Relaxed structures: amorphous Hf68Si32 oxynitride with 22% N

A learned potential made each cell by melting and quenching, and DFT then relaxed it at 0 K.

A cell of the glass, with its volume free (Hf24N14O49Si11), relaxed in r2SCAN+rVV10:
98
Lattice="10.7633 0 0 0 10.7633 0 0 0 10.7633" pbc="T T T"
O 5.103 4.187 0.037
O 8.811 6.01 0.532
O 3.181 6.844 0.474
O 4.424 9.068 0.562
Hf 6.429 9.919 0.551
Si 1.716 2.956 0.71
O 6.135 6.673 0.705
Hf 0.725 10.502 0.73
N 8.482 2.584 1.097
N 5.179 0.684 1.369
O 3.16 2.528 1.441
Hf 4.59 5.632 1.373
O 0.285 8.736 1.526
O 2.531 10.575 1.654
N 0.551 3.604 1.765
Hf 9.219 4.552 1.831
O 8.032 10.465 1.828
O 10.672 0.644 2.436
O 2.648 5.252 2.562
Hf 4.127 10.001 2.627
N 6.122 9.041 2.678
Hf 4.722 2.261 2.765
O 10.727 5.889 2.807
Hf 8.634 1.599 2.901
N 5.126 4.258 2.947
Si 1.138 4.721 2.868
N 7.759 5.569 3.034
Si 7.695 9.533 3.145
O 4.652 6.753 3.2
Hf 0.028 7.942 3.253
O 8.712 8.27 3.278
O 6.707 2.105 3.417
O 8.94 3.406 3.572
Si 5.411 7.995 3.884
O 1.859 8.084 3.868
Si 0.431 0.363 3.985
O 4.475 0.671 3.984
Hf 6.936 4.059 4.063
Hf 3.691 5.027 4.332
O 1.972 0.678 4.426
O 8.003 10.602 4.356
O 1.336 4.254 4.455
O 10.582 9.704 4.471
Hf 8.242 6.676 4.606
N 4.154 9.007 4.555
O 3.506 2.96 4.766
N 10.373 1.51 4.939
N 6.564 7.766 5.051
Si 2.797 8.148 5.17
O 10.152 6.915 5.336
Hf 1.41 2.493 5.498
N 3.251 6.61 5.628
O 5.384 4.535 5.674
O 7.854 4.974 5.678
Hf 3.832 0.045 5.803
Hf 9.235 0.086 6.01
O 2.342 9.193 6.421
O 5.441 1.386 6.45
Hf 4.358 3.079 6.707
O 2.729 1.496 6.843
Hf 6.354 8.365 6.928
O 8.554 1.825 7.042
O 8.088 7.125 7.131
Hf 10.043 6.378 7.246
O 5.024 9.849 7.165
O 10.439 9.861 7.267
O 0.389 2.607 7.399
N 2.784 4.207 7.378
Hf 6.84 5.357 7.405
N 7.7 9.963 7.417
Hf 3.211 6.195 7.549
O 1.256 6.874 7.549
O 5.353 6.709 7.579
O 9.38 4.489 7.662
Si 9.571 2.868 7.802
Hf 6.326 0.579 8.078
O 5.665 3.894 8.146
Hf 1.17 8.833 8.276
Hf 2.07 2.732 8.757
O 3.258 7.835 8.842
O 10.163 7.75 8.757
Hf 8.97 9.381 8.987
N 4.102 2.112 9.153
O 7.329 5.755 9.265
O 9.403 2.481 9.37
O 6.747 2.289 9.624
Si 5.337 3.186 9.605
O 5.394 10.522 9.635
O 10.645 10.092 9.721
O 7.993 0.28 10.06
O 2.238 9.494 10.129
O 1.971 4.035 10.23
O 7.651 8.312 10.224
Si 8.223 1.942 10.357
Si 3.325 8.212 10.432
N 1.578 1.501 10.482
Si 7.499 6.64 10.598
Hf 3.662 0.646 10.694

A cell of the glass, with its volume free (Hf24N14O51Si12), relaxed in r2SCAN+rVV10:
101
Lattice="10.7116 0 0 0 10.7116 0 0 0 10.7116" pbc="T T T"
O 9.275 0.075 0.135
O 4.258 0.243 0.065
Si 9.35 3.777 0.142
N 9.475 8.191 0.187
N 1.918 6.221 0.25
O 1.235 0.575 0.445
O 4.13 3.292 0.476
O 0.092 4.433 0.547
O 4.597 8.108 0.65
O 6.823 6.989 0.787
Hf 2.902 1.452 0.899
Hf 7.649 0.862 0.995
O 4.621 5.644 1.17
O 6.837 9.827 1.16
O 8.647 2.899 1.317
Si 5.467 7.004 1.701
Si 4.038 4.163 1.934
Si 9.804 8.081 1.871
N 0.826 8.163 1.939
Hf 5.082 9.937 1.948
Hf 0.898 5.731 1.999
O 5.728 1.264 2.292
O 9.586 6.534 2.425
O 3.137 10.59 2.393
O 3.102 2.638 2.589
O 2.689 4.969 2.573
O 8.821 0.914 2.815
O 8.988 9.09 2.808
O 4.952 8.114 2.888
O 0.284 3.616 2.997
O 8.123 4.598 3.136
O 6.245 6.31 3.128
N 5.303 3.841 3.156
Hf 9.073 2.86 3.395
Hf 1.886 9.44 3.403
Si 5.669 2.217 3.647
Si 6.591 4.824 3.69
Si 9.414 10.374 3.69
N 0.34 10.628 3.864
Hf 1.953 3.454 4.076
O 5.98 9.905 4.138
O 0.573 6.058 4.191
O 2.554 7.708 4.172
N 7.213 2.27 4.399
Hf 9.195 5.98 4.513
Hf 6.092 7.903 4.615
O 8.112 7.662 4.756
O 4.776 1.523 4.893
Si 1.879 6.561 5.031
O 9.746 3.955 5.181
O 2.687 5.095 5.217
O 7.079 5.188 5.227
N 8.822 10.428 5.31
Hf 6.897 0.48 5.394
N 1.824 2.041 5.459
O 2.345 10.078 5.536
O 4.897 6.806 5.702
Hf 0.37 0.432 5.913
Hf 3.374 1.057 6.329
N 9.661 6.619 6.459
Hf 8.908 8.566 6.555
O 6.606 8.73 6.577
N 1.775 6.994 6.709
O 0.128 9.233 6.695
Si 10.057 3.582 6.76
O 10.172 1.979 6.937
Hf 3.725 5.786 6.926
O 4.992 4.246 7.039
O 6.625 0.907 7.319
Hf 6.906 4.878 7.255
O 8.548 3.73 7.418
Si 0.308 6.24 7.38
Hf 2.122 9.144 7.526
O 3.973 10.068 7.485
N 0.509 4.526 7.556
O 1.595 0.483 7.774
Si 5.959 7.988 7.932
O 4.398 7.408 8.091
O 4.129 1.821 8.166
N 6.859 6.589 8.284
O 9.224 0.257 8.499
Hf 7.984 1.911 8.475
O 8.656 8.534 8.611
O 6.581 3.654 8.872
N 3.332 5.07 8.935
Hf 5.295 0.182 9.015
O 0.282 6.64 8.977
Hf 4.642 3.452 9.117
O 6.074 9.084 9.112
O 0.334 9.612 9.33
Hf 0.436 1.085 9.429
O 2.557 8.421 9.428
Hf 1.384 4.609 9.53
Si 9.381 9.635 9.643
O 9.694 2.668 9.68
O 1.842 2.655 9.843
N 6.748 1.338 9.953
Hf 8.028 6.903 10.011
Hf 3.697 6.849 10.095
O 8.555 5.029 10.254
Hf 0.901 8.01 10.511

A cell of the glass, with its volume free (Hf24N14O49Si11), relaxed in r2SCAN+rVV10:
98
Lattice="10.5541 0 0 0 10.5541 0 0 0 10.5541" pbc="T T T"
O 4.285 7.299 0.139
O 6.852 7.725 0.297
Hf 9.778 2.786 0.533
O 4.257 3.471 0.546
O 5.97 5.323 0.468
N 1.41 7.59 0.458
O 8.174 4.291 0.627
O 8.927 9.779 0.65
O 7.936 1.729 0.828
O 2.421 5.115 0.811
Hf 6.319 3.205 0.968
O 9.425 6.847 0.953
Hf 0.596 5.738 1.29
O 2.629 1.239 1.418
Hf 7.647 6.107 1.559
Hf 5.396 8.136 1.618
O 3.476 9.237 1.582
O 5.872 10.1 1.552
O 10.45 1.152 1.739
Hf 3.901 4.742 2.076
Si 9.613 10.341 2.056
N 10.437 3.776 2.371
Hf 4.255 0.51 2.472
O 5.556 2.012 2.645
O 0.135 9.245 2.553
Hf 1.89 8.398 2.665
O 5.839 4.395 2.796
O 4.094 6.787 2.818
O 6.763 7.438 2.899
Hf 1.345 2.059 3
O 8.502 0.031 3.148
O 1.256 6.487 3.098
N 2.652 3.654 3.297
N 8.326 5.48 3.413
Si 9.283 4.106 3.635
O 2.485 0.391 3.677
O 8.22 2.847 3.965
O 4.878 10.21 4.259
Hf 6.194 3.11 4.369
Hf 1.684 5.047 4.466
Si 4 7.194 4.452
N 2.818 8.384 4.51
O 0.085 1.712 4.637
Hf 7.275 6.627 4.772
Hf 8.638 0.676 4.991
N 10.288 4.449 5.01
O 6.623 1.255 5.217
O 3.432 5.845 5.192
O 5.407 7.419 5.161
Hf 3.016 10.167 5.546
Si 6.005 10.287 5.474
O 4.582 3.002 5.59
N 7.438 9.442 5.589
O 6.647 4.745 5.763
O 2.387 1.561 5.981
N 8.866 6.82 6.068
O 9.868 9.993 6.104
Si 10.125 5.72 6.197
O 1.072 6.379 6.186
O 2.081 3.946 6.304
Hf 0.319 2.698 6.393
Si 3.282 2.82 6.531
O 8.789 2.131 6.595
N 4.889 10.259 6.835
O 1.779 9.624 7.042
Hf 8.459 8.485 7.177
Si 6.136 4.488 7.338
Hf 2.989 6.235 7.287
Si 0.332 10.247 7.368
O 10.057 4.612 7.451
O 0.403 1.248 7.748
O 6.457 2.841 7.711
N 4.737 5.257 7.835
Si 7.963 2.111 8.003
N 6.608 7.981 7.961
Si 5.217 8.93 7.951
N 3.55 2.674 8.188
N 3.824 7.931 8.234
O 7.172 5.2 8.426
O 7.54 0.632 8.544
O 10.011 9.38 8.455
Hf 4.824 1.194 8.583
O 2.05 5.377 8.707
O 9.326 7.098 8.899
O 8.813 2.941 9.089
Hf 9.081 5.133 9.104
Hf 5.65 6.569 9.283
O 5.381 9.79 9.402
O 3.202 0.339 9.603
Hf 2.607 3.799 9.746
Hf 2.943 8.699 10.076
N 1.162 2.381 10.196
O 5.754 1.667 10.268
O 0.014 4.603 10.297
Hf 10.197 8.384 10.287
O 1.133 10.023 10.42
Hf 7.078 0.07 10.541
Si 1.911 0.915 10.486

A cell of the glass, with its volume free (Hf24N14O49Si11), relaxed in r2SCAN+rVV10:
98
Lattice="10.8483 0 0 0 10.8483 0 0 0 10.8483" pbc="T T T"
O 1.896 10.438 0.025
Si 3.22 2.951 0.155
O 1.557 6.554 0.481
Hf 10.45 7.431 0.544
Hf 0.68 4.364 0.648
O 7.111 10.551 0.662
N 9.892 5.595 0.798
Si 8.673 10.194 0.944
O 4.248 10.544 0.918
O 7.211 3.494 0.956
O 2.014 2.277 1.088
O 4.516 2.967 1.087
Si 7.271 7.574 1.191
N 8.734 8.483 1.217
Hf 2.473 0.453 1.784
O 7.483 6.033 1.802
O 6.078 8.303 2.002
O 0.601 8.198 2.16
Hf 5.979 3.134 2.418
Hf 5.78 10.623 2.351
O 9.352 10.814 2.383
O 10.555 2.626 2.616
N 1.279 4.765 2.593
N 6.871 1.425 2.909
Hf 1.814 6.667 2.994
O 4.017 0.8 3.148
O 3.705 7.084 3.114
Si 8.083 5.602 3.255
Hf 8.834 1.834 3.36
Si 0.827 3.437 3.507
Hf 10.729 9.495 3.455
N 1.446 10.741 3.482
O 7.825 3.971 3.555
O 9.57 6.118 3.617
Hf 5.459 7.647 3.875
O 2.259 2.757 4.016
O 5.075 4.027 4.109
N 5.949 9.628 4.098
N 7.077 6.428 4.389
O 0.963 7.776 4.673
Hf 2.834 0.828 4.829
O 9.265 9.052 4.766
O 0.019 3.458 4.966
O 2.184 5.629 4.962
N 9.404 1.149 5.226
Hf 3.455 4.054 5.321
Hf 9.149 6.887 5.463
Hf 6.524 4.678 5.593
Si 5.493 9.782 5.698
O 4.078 10.546 5.848
Si 10.616 2.143 5.913
Si 1.324 6.684 5.915
O 4.923 8.174 5.9
O 1.161 1.299 6.178
O 3.559 2.235 6.215
Hf 8.766 10.295 6.304
O 6.746 2.88 6.377
N 4.771 5.195 6.509
O 8.254 5.322 6.484
N 10.741 6.043 6.478
N 6.789 10.121 6.737
O 9.082 8.151 7.022
O 2.293 7.184 7.122
O 10.362 2.831 7.39
O 2.73 4.058 7.681
Hf 9.743 4.805 7.817
Hf 4.331 7.738 7.817
Hf 2.278 2.027 7.897
O 10.247 10.067 7.887
Si 4.213 4.734 8.049
O 6.225 7.029 8.041
O 2.764 0.03 8.134
O 8.206 0.849 8.199
Hf 6.687 2.508 8.27
Si 9.647 8.593 8.478
O 5.246 3.793 8.832
Hf 6.919 10.244 8.84
O 3.837 6.08 8.934
O 5.154 9.277 8.908
O 0.754 1.25 9.005
N 8.353 3.386 8.958
O 8.504 6.001 9.144
Hf 1.189 9.97 9.113
O 0.376 5.131 9.185
Si 7.35 7.172 9.159
O 2.774 8.54 9.187
O 5.674 0.944 9.273
Hf 1.822 6.542 9.332
N 8.168 8.676 9.273
Hf 9.71 1.724 9.364
N 0.117 8.04 9.385
O 3.342 1.923 9.721
Hf 3.988 10.694 9.781
O 2.526 4.309 10.501
O 9.557 0.046 10.598
O 6.649 7.056 10.624
Hf 8.463 4.472 10.734
O 10.055 3.062 10.839

A cell of the glass, with its volume free (Hf24N14O49Si11), relaxed in r2SCAN+rVV10:
98
Lattice="10.6267 0 0 0 10.6267 0 0 0 10.6267" pbc="T T T"
O 5.193 6.92 0.017
Hf 7.574 3.549 0.249
O 7.836 7.509 0.241
O 10.386 0.078 0.295
Si 1.817 3.542 0.48
O 10.316 7.38 0.557
O 5.449 9.486 0.732
Hf 1.461 6.36 0.845
O 8.04 10.15 0.918
O 6.359 1.815 1.001
N 9.28 2.504 0.967
Hf 4.606 2.861 1.242
N 3.106 4.532 1.192
O 8.817 5.148 1.309
Si 8.933 6.779 1.261
Hf 1.36 0.678 1.377
O 5.965 4.364 1.426
N 3.1 7.496 1.596
Hf 4.781 6.031 1.782
O 3.415 1.17 1.861
O 1.307 2.957 1.979
Hf 6.925 8.65 2.022
O 1.573 9.531 2.165
Hf 8.707 0.998 2.361
Hf 9.993 3.783 2.477
O 0.85 5.415 2.516
O 8.633 7.66 2.567
Si 2.669 8.598 2.861
N 10.616 0.955 3.039
N 5.87 7.264 3.051
N 4.18 3.055 3.353
Hf 2.462 4.36 3.405
O 7.329 10.112 3.446
N 8.313 2.642 3.489
O 3.877 9.516 3.459
O 3.947 5.67 3.646
Hf 4.075 0.879 3.771
O 9.271 4.933 4.067
O 1.884 7.847 4.089
O 0.613 3.222 4.448
Si 0.634 1.501 4.487
Si 8.096 3.903 4.539
O 6.52 4.502 4.541
Si 5.162 3.489 4.644
N 2.321 1.252 4.788
Hf 5.558 6.591 4.932
O 5.6 1.956 5.023
O 1.773 5.439 5.242
O 7.582 7.157 5.328
Hf 7.41 9.348 5.304
Si 2.133 7.032 5.454
O 10.537 0.853 5.784
O 4.366 4.325 5.781
O 10.133 6.525 5.829
O 3.749 7.126 5.788
Hf 10.6 4.624 5.902
O 5.643 8.578 5.854
O 4.276 0.106 5.953
O 8.607 3.882 6.136
O 9.197 8.845 6.25
O 7.377 0.26 6.443
Si 2.897 1.004 6.357
Si 8.818 7.207 6.428
N 1.756 8.045 6.815
Hf 3.875 8.885 6.89
Hf 5.874 1.328 7.03
Hf 0.188 9.989 7.073
O 3.618 2.193 7.248
N 2.201 0.007 7.516
O 5.725 5.875 7.546
O 0.465 3.502 7.631
N 6.286 3.135 7.668
Hf 4.571 4.219 7.791
Hf 7.704 4.606 7.922
N 8.259 6.678 7.903
O 0.569 5.946 8.009
Si 1.185 7.424 8.299
O 2.752 4.669 8.432
O 9.828 0.207 8.521
O 4.68 8.313 8.572
O 5.105 0.401 8.716
Si 1.17 4.571 8.672
O 0.007 8.479 8.662
Hf 6.574 7.176 9.068
O 7.437 9.258 9.146
Hf 3.102 1.177 9.176
O 8.939 3.715 9.21
O 7.849 1.564 9.578
Hf 9.905 1.95 9.636
O 2.154 7.359 9.626
O 6.891 5.135 9.718
O 4.258 2.731 9.871
Hf 9.296 9.223 10.038
Hf 6.535 0.227 10.182
N 1.529 2.095 10.202
N 0.836 4.679 10.332
O 2.808 10.236 10.362
Hf 3.833 8.508 10.497

A cell of the glass, with its volume free (Hf24N14O51Si12), relaxed in r2SCAN+rVV10:
101
Lattice="10.9165 0 0 0 10.9165 0 0 0 10.9165" pbc="T T T"
O 0.981 10.867 0.097
O 2.197 2.204 0.197
Hf 3.181 8.616 0.178
Si 10.467 10.053 0.225
Si 7.35 4.458 0.38
Hf 6.926 7.562 0.482
O 10.683 8.506 0.522
N 4.826 7.328 0.588
O 10.052 2.681 0.792
O 7.92 5.852 1.03
Si 6.527 0.656 1.125
O 5.872 10.09 1.124
O 2.24 7.092 1.214
O 5.403 1.838 1.282
Hf 0.751 1.623 1.472
O 9.841 10.9 1.5
O 7.586 3.483 1.704
O 3.867 4.111 1.832
N 0.074 5.094 2.048
Hf 0.238 7.135 1.973
O 3.322 9.596 1.958
Hf 3.921 6.158 2.166
O 7.463 0.635 2.516
O 6.782 8.018 2.481
Hf 5.65 3.435 2.584
Hf 9.48 3.784 2.745
O 1.549 2.964 2.771
O 5.825 5.47 2.8
Si 9.06 0.406 2.93
Hf 5.221 9.276 2.893
O 1.286 0.452 2.966
N 9.395 7.288 3.101
Si 1.139 4.496 3.222
N 9.85 1.846 3.323
O 4.032 7.733 3.542
O 2.362 5.546 3.563
Hf 7.586 6.479 3.597
N 1.072 8.16 3.694
Hf 2.286 9.907 3.735
O 9.287 10.146 3.991
O 4.187 10.635 4.058
O 5.52 2.464 4.208
O 8.39 4.697 4.207
N 0.147 4.069 4.533
Hf 10.147 8.42 4.541
Hf 0.64 1.905 4.627
O 6.374 9.719 4.844
O 2.562 2.189 5.1
Hf 2.755 6.978 5.062
Hf 5.534 0.758 5.155
O 4.546 5.967 5.232
O 7.379 7.391 5.337
O 1.09 10.824 5.328
O 7.356 1.171 5.889
O 10.23 6.695 5.898
O 2.552 8.879 5.895
Hf 9.883 4.646 6.095
Si 6.698 8.664 6.092
O 10.606 2.263 6.436
Si 3.211 2.306 6.557
O 4.161 3.623 6.551
Si 4.148 5.214 6.594
O 10.754 9.054 6.622
Si 1.297 9.816 6.588
N 4.373 1.038 6.828
N 2.616 5.939 6.845
O 8.222 3.585 6.905
O 5.314 8.48 6.887
Si 7.69 2.073 7.133
O 7.937 9.035 7.227
O 8.521 5.964 7.607
Hf 9.671 7.604 7.62
N 2.118 2.31 7.826
Si 0.513 2.77 7.779
N 0.164 4.429 7.818
O 5.322 5.474 7.756
N 1.952 10.297 8.002
O 6.348 2.532 8.061
Hf 3.916 9.452 8.089
O 8.505 1.217 8.232
Si 5.221 1.287 8.311
Hf 7.167 4.813 8.336
Hf 1.572 5.732 8.565
N 5.789 10.659 8.619
O 0.192 7.163 8.814
Hf 7.695 10.248 8.94
N 3.406 7.758 9.132
O 0.06 1.944 9.158
Hf 2.141 0.862 9.408
O 4.207 1.89 9.431
Hf 4.6 6.249 9.621
O 6.743 6.269 9.711
N 3.08 4.906 9.844
O 9.626 10.626 9.88
O 8.157 3.832 9.974
O 3.487 10.302 10.002
Hf 9.195 1.909 10.111
O 7.842 8.715 10.146
O 7.481 0.902 10.738
Hf 3.826 3.32 10.841
O 5.768 4.271 10.891
